Relaxed structures: Fm-3m SrO(100) on P-4m2 AlInP2(001) [zincblende (100)]

5 cells of SrO(100) on 4 of AlInP2(001), with [031] along [010]; the film is strained by −1.7% and −1.7% in the plane and +1.1% along its normal. The learned potential PET-MAD placed the film on the substrate, for up to three pairs of terminations. DFT then relaxed up to 6 Å on each side of the interface, with the rest of the substrate held and the rest of the film rigid, and the same atoms of each slab alone.

The interface (16 Al, 16 In, 35 O, 32 P and 35 Sr atoms), relaxed in r2SCAN+rVV10:
134
Lattice="0 7.9992 0 -7.9992 0 0 0 0 51.84" pbc="T T F"
In -0.004 0.006 6.506
In -4.003 4.006 6.506
P -4.001 1.654 6.807
P -0.002 2.36 6.808
P -0.002 5.654 6.807
P -4.002 6.36 6.808
Al -6.001 2.001 8.168
Al -2.003 1.999 8.166
Al -6.002 5.999 8.166
Al -2.001 6 8.168
P -6.015 0.001 9.486
P -5.98 3.999 9.488
P -2.015 4.001 9.486
P -1.981 7.998 9.488
In -4 0 11.031
In 0 0 11.031
In -4 4 11.031
In 0 4 11.031
P -4 2 12.581
P 0 2 12.581
P -4 5.999 12.581
P 0 5.999 12.581
Al -5.999 2 13.875
Al -2 2 13.875
Al -5.999 5.999 13.875
Al -2 5.999 13.875
P -5.999 0 15.169
P -2 0 15.169
P -5.999 4 15.169
P -2 4 15.169
In -4 0 16.719
In 0 0 16.719
In -4 4 16.719
In 0 4 16.719
P -4 2 18.269
P 0 2 18.269
P -4 5.999 18.269
P 0 5.999 18.269
Al -5.999 2 19.563
Al -2 2 19.563
Al -5.999 5.999 19.563
Al -2 5.999 19.563
P -5.999 0 20.857
P -2 0 20.857
P -5.999 4 20.857
P -2 4 20.857
In -7.988 4.038 22.393
In -4.004 4.033 22.416
In -4.011 7.947 22.394
In -7.995 7.957 22.416
P -7.962 2.014 23.872
P -4.029 1.973 23.868
P -7.97 5.979 24.025
P -4.028 6.006 24.031
Al -1.998 1.99 25.072
Al -5.992 1.997 25.222
Al -1.996 5.982 25.295
Al -6.002 5.99 25.423
P -1.603 0.075 26.497
P -2.381 3.891 26.508
P -6.163 0.11 26.721
P -5.833 3.88 26.724
In -3.818 0.708 27.321
In -0.166 3.223 27.322
O -0.356 2.767 29.447
O -3.605 1.128 29.452
Sr -1.107 0.241 29.589
Sr -2.843 3.648 29.606
Sr -5.981 1.946 29.679
Sr -7.514 5.247 29.807
Sr -4.435 6.64 29.803
O -1.974 5.946 29.925
O -5.182 4.339 30.037
O -6.767 7.545 30.03
O -1.205 0.386 32.307
Sr -3.572 1.145 32.319
O -5.976 1.942 32.322
Sr -0.379 2.739 32.323
O -2.744 3.5 32.306
O -7.585 5.113 32.344
O -4.364 6.77 32.343
Sr -5.163 4.325 32.405
Sr -1.975 5.944 32.351
Sr -6.786 7.559 32.402
Sr -1.175 0.342 34.946
O -3.575 1.142 34.946
Sr -5.975 1.942 34.946
O -0.375 2.742 34.946
Sr -2.775 3.542 34.946
O -5.175 4.342 34.946
Sr -7.574 5.142 34.946
O -1.975 5.942 34.946
Sr -4.375 6.742 34.946
O -6.775 7.542 34.946
O -1.175 0.342 37.55
Sr -3.575 1.142 37.55
O -5.975 1.942 37.55
Sr -0.375 2.742 37.55
O -2.775 3.542 37.55
Sr -5.175 4.342 37.55
O -7.574 5.142 37.55
Sr -1.975 5.942 37.55
O -4.375 6.742 37.55
Sr -6.775 7.542 37.55
Sr -1.175 0.342 40.154
O -3.575 1.142 40.154
Sr -5.975 1.942 40.154
O -0.375 2.742 40.154
Sr -2.775 3.542 40.154
O -5.175 4.342 40.154
Sr -7.574 5.142 40.154
O -1.975 5.942 40.154
Sr -4.375 6.742 40.154
O -6.775 7.542 40.154
O -1.177 0.342 42.753
Sr -3.575 1.142 42.758
O -5.976 1.942 42.753
Sr -0.376 2.742 42.758
O -2.777 3.542 42.753
Sr -5.175 4.342 42.758
O -7.576 5.142 42.753
Sr -1.976 5.942 42.758
O -4.377 6.742 42.753
Sr -6.775 7.542 42.758
Sr -1.176 0.34 45.338
O -3.576 1.137 45.259
Sr -5.976 1.94 45.338
O -0.377 2.737 45.259
Sr -2.776 3.54 45.338
O -5.176 4.337 45.259
Sr -7.575 5.139 45.338
O -1.976 5.937 45.259
Sr -4.376 6.739 45.338
O -6.776 7.537 45.259

The strained slab of Fm-3m SrO(100) alone (35 O and 35 Sr atoms), relaxed in r2SCAN+rVV10:
70
Lattice="0 7.9992 0 -7.9992 0 0 0 0 28.8" pbc="T T F"
Sr -1.17 0.333 6.631
Sr -5.97 1.933 6.631
Sr -2.77 3.532 6.631
Sr -7.569 5.132 6.631
Sr -4.37 6.732 6.631
O -3.57 1.132 6.695
O -0.37 2.732 6.695
O -5.17 4.332 6.695
O -1.97 5.931 6.695
O -6.77 7.531 6.695
O -1.17 0.333 9.177
Sr -3.57 1.133 9.204
O -5.97 1.933 9.177
Sr -0.37 2.733 9.204
O -2.77 3.533 9.177
Sr -5.17 4.333 9.204
O -7.569 5.133 9.177
Sr -1.97 5.933 9.204
O -4.37 6.733 9.177
Sr -6.769 7.533 9.204
Sr -1.169 0.334 11.796
O -3.569 1.134 11.796
Sr -5.969 1.934 11.796
O -0.369 2.734 11.796
Sr -2.769 3.534 11.796
O -5.169 4.334 11.796
Sr -7.569 5.134 11.796
O -1.969 5.934 11.796
Sr -4.369 6.734 11.796
O -6.769 7.534 11.796
O -1.169 0.334 14.4
Sr -3.569 1.134 14.4
O -5.969 1.934 14.4
Sr -0.369 2.734 14.4
O -2.769 3.534 14.4
Sr -5.169 4.334 14.4
O -7.569 5.134 14.4
Sr -1.969 5.934 14.4
O -4.369 6.734 14.4
Sr -6.769 7.534 14.4
Sr -1.169 0.334 17.004
O -3.569 1.134 17.004
Sr -5.969 1.934 17.004
O -0.369 2.734 17.004
Sr -2.769 3.534 17.004
O -5.169 4.334 17.004
Sr -7.569 5.134 17.004
O -1.969 5.934 17.004
Sr -4.369 6.734 17.004
O -6.769 7.534 17.004
O -1.171 0.334 19.603
Sr -3.57 1.134 19.607
O -5.97 1.934 19.603
Sr -0.37 2.734 19.607
O -2.771 3.534 19.603
Sr -5.169 4.334 19.607
O -7.57 5.134 19.603
Sr -1.97 5.933 19.607
O -4.371 6.734 19.603
Sr -6.769 7.533 19.607
O -3.57 1.129 22.108
O -0.371 2.729 22.108
O -5.17 4.329 22.108
O -1.97 5.929 22.108
O -6.77 7.528 22.108
Sr -1.17 0.332 22.187
Sr -5.97 1.931 22.187
Sr -2.77 3.531 22.187
Sr -7.57 5.131 22.187
Sr -4.37 6.731 22.187
